Relaxed crystal structures

Ba3SrTi4O12 (I4mm), relaxed in r2SCAN+rVV10:
{"group": "I4mm", "cell": {"a": 7.901, "c": 8.039}, "sites": [["Ba", "2a", 0, 0, 0], ["Ba", "4b", 0, 0.5, 0.0005], ["Sr", "2a", 0, 0, 0.5062], ["Ti", "8c", 0.2495, 0.2495, 0.258], ["O", "8c", 0.2471, 0.2471, 0.4881], ["O", "8d", 0.2476, 0, 0.7412], ["O", "8d", 0.2489, 0, 0.2432]]}

Ba3CaZr4O12 (I4mm), relaxed in r2SCAN+rVV10:
{"group": "I4mm", "cell": {"a": 8.299, "c": 8.34}, "sites": [["Ba", "2a", 0, 0, 0], ["Ba", "4b", 0, 0.5, -0.0031], ["Ca", "2a", 0, 0, 0.5549], ["Zr", "8c", 0.247, 0.247, 0.2522], ["O", "8c", 0.2149, 0.2149, 0.4967], ["O", "8d", 0.2446, 0, 0.7706], ["O", "8d", 0.2571, 0, 0.2122]]}

Ra3SrTi4O12 (I4mm), relaxed in r2SCAN+rVV10:
{"group": "I4mm", "cell": {"a": 7.941, "c": 8.347}, "sites": [["Ra", "2a", 0, 0, 0], ["Ra", "4b", 0, 0.5, 0.0014], ["Sr", "2a", 0, 0, 0.5171], ["Ti", "8c", 0.2482, 0.2482, 0.2629], ["O", "8c", 0.2437, 0.2437, 0.4797], ["O", "8d", 0.2467, 0, 0.7399], ["O", "8d", 0.249, 0, 0.24]]}

Ba3CaTi4O12 (I4mm), relaxed in r2SCAN+rVV10:
{"group": "I4mm", "cell": {"a": 7.843, "c": 8.164}, "sites": [["Ba", "2a", 0, 0, 0], ["Ba", "4b", 0, 0.5, -0.0006], ["Ca", "2a", 0, 0, 0.5474], ["Ti", "8c", 0.2467, 0.2467, 0.2603], ["O", "8c", 0.2394, 0.2394, 0.4833], ["O", "8d", 0.2448, 0, 0.7413], ["O", "8d", 0.252, 0, 0.2321]]}

Ba3SrZr4O12 (I4/mmm), relaxed in r2SCAN+rVV10:
{"group": "I4/mmm", "cell": {"a": 8.35, "c": 8.343}, "sites": [["Ba", "2a", 0, 0, 0], ["Ba", "4c", 0, 0.5, 0], ["Sr", "2b", 0, 0, 0.5], ["Zr", "8f", 0.25, 0.25, 0.25], ["O", "8h", 0.2724, 0.2724, 0], ["O", "16n", 0, 0.2501, 0.2311]]}
